Relaxed crystal structures

Mn2ScO6 (P-31m), relaxed in r2SCAN:
{"group": "P-31m", "cell": {"a": 4.835, "c": 4.518}, "sites": [["Mn", "2c", "1/3", "2/3", 0], ["Sc", "1b", 0, 0, 0.5], ["O", "6k", 0.3567, 0, 0.2265]]}

FeScO3 (R3c), relaxed in r2SCAN:
{"group": "R3c", "cell": {"a": 5.189, "c": 13.918}, "sites": [["Fe", "6a", 0, 0, 0], ["Sc", "6a", 0, 0, 0.2118], ["O", "18b", 0.021, 0.3119, 0.1047]]}

ScV2O4 (I41/amd), relaxed in r2SCAN:
{"group": "I4_1/amd", "origin": 2, "cell": {"a": 5.983, "c": 8.798}, "sites": [["Sc", "4a", 0, 0.75, 0.125], ["V", "8d", 0, 0, 0.5], ["O", "16h", 0, 0.0138, 0.2616]]}

ScVO3 (Pnma), relaxed in r2SCAN:
{"group": "Pnma", "cell": {"a": 5.337, "b": 7.636, "c": 5.031}, "sites": [["Sc", "4c", 0.0679, 0.25, 0.4788], ["V", "4a", 0, 0, 0], ["O", "4c", 0.4313, 0.25, 0.6441], ["O", "8d", 0.1944, 0.5733, 0.6867]]}

Sc7V9O24 (P1), relaxed in r2SCAN:
{"group": "P1", "cell": {"a": 8.243, "b": 8.258, "c": 8.335, "alpha": 109.54, "beta": 109.68, "gamma": 108.69}, "sites": [["Sc", "1a", 0, 0, 0], ["Sc", "1a", 0.0382, 0.214, 0.7525], ["Sc", "1a", 0.2475, 0.4633, 0.2869], ["Sc", "1a", 0.4905, 0.9969, 0.4974], ["Sc", "1a", 0.5269, 0.7834, 0.8213], ["Sc", "1a", 0.7463, 0.9604, 0.2871], ["Sc", "1a", 0.8187, 0.534, 0.7872], ["V", "1a", 0.0345, 0.7159, 0.2577], ["V", "1a", 0.0662, 0.5011, 0.5692], ["V", "1a", 0.2814, 0.748, 0.036], ["V", "1a", 0.2836, 0.2477, 0.5348], ["V", "1a", 0.3201, 0.0355, 0.7848], ["V", "1a", 0.5308, 0.2812, 0.3155], ["V", "1a", 0.5694, 0.495, 0.0729], ["V", "1a", 0.7789, 0.2531, 0.0452], ["V", "1a", 0.7878, 0.7444, 0.5334], ["O", "1a", 0.0089, 0.261, -0.0007], ["O", "1a", 0.0111, 0.4963, 0.3164], ["O", "1a", 0.0145, 0.2221, 0.493], ["O", "1a", 0.0618, 0.974, 0.7732], ["O", "1a", 0.0584, 0.4868, 0.8138], ["O", "1a", 0.0598, 0.7931, 0.0566], ["O", "1a", 0.2212, 0.9785, 0.494], ["O", "1a", 0.2575, 0.203, 0.2631], ["O", "1a", 0.2623, 0.7809, 0.792], ["O", "1a", 0.2911, 0.7129, 0.272], ["O", "1a", 0.3277, 0.514, 0.5734], ["O", "1a", 0.331, 0.2885, 0.8146], ["O", "1a", 0.5012, 0.693, 0.0258], ["O", "1a", 0.5114, 0.0168, 0.2577], ["O", "1a", 0.5165, 0.5197, 0.293], ["O", "1a", 0.5489, 0.0196, 0.768], ["O", "1a", 0.5499, 0.2877, 0.5801], ["O", "1a", 0.5507, 0.2348, 0.0808], ["O", "1a", 0.738, 0.7408, 0.755], ["O", "1a", 0.7475, 0.9786, 0.5485], ["O", "1a", 0.7731, 0.4748, -0.0008], ["O", "1a", 0.7907, 0.0242, 0.0827], ["O", "1a", 0.8147, 0.5069, 0.5181], ["O", "1a", 0.8274, 0.7486, 0.3096]]}

Sc3VO6 (R-3), relaxed in r2SCAN:
{"group": "R-3", "cell": {"a": 8.815, "c": 10.223}, "sites": [["Sc", "18f", 0.043, 0.2679, 0.2041], ["V", "3a", 0, 0, 0], ["V", "3b", 0, 0, 0.5], ["O", "18f", 0.0244, 0.2096, 0.4], ["O", "18f", 0.027, 0.1874, 0.8772]]}

Sc6NpO12 (R-3), relaxed in r2SCAN:
{"group": "R-3", "cell": {"a": 9.405, "c": 8.795}, "sites": [["Sc", "18f", 0.0286, 0.2455, 0.6363], ["Np", "3a", 0, 0, 0], ["O", "18f", 0.0212, 0.1955, 0.8779], ["O", "18f", 0.0228, 0.2137, 0.3925]]}
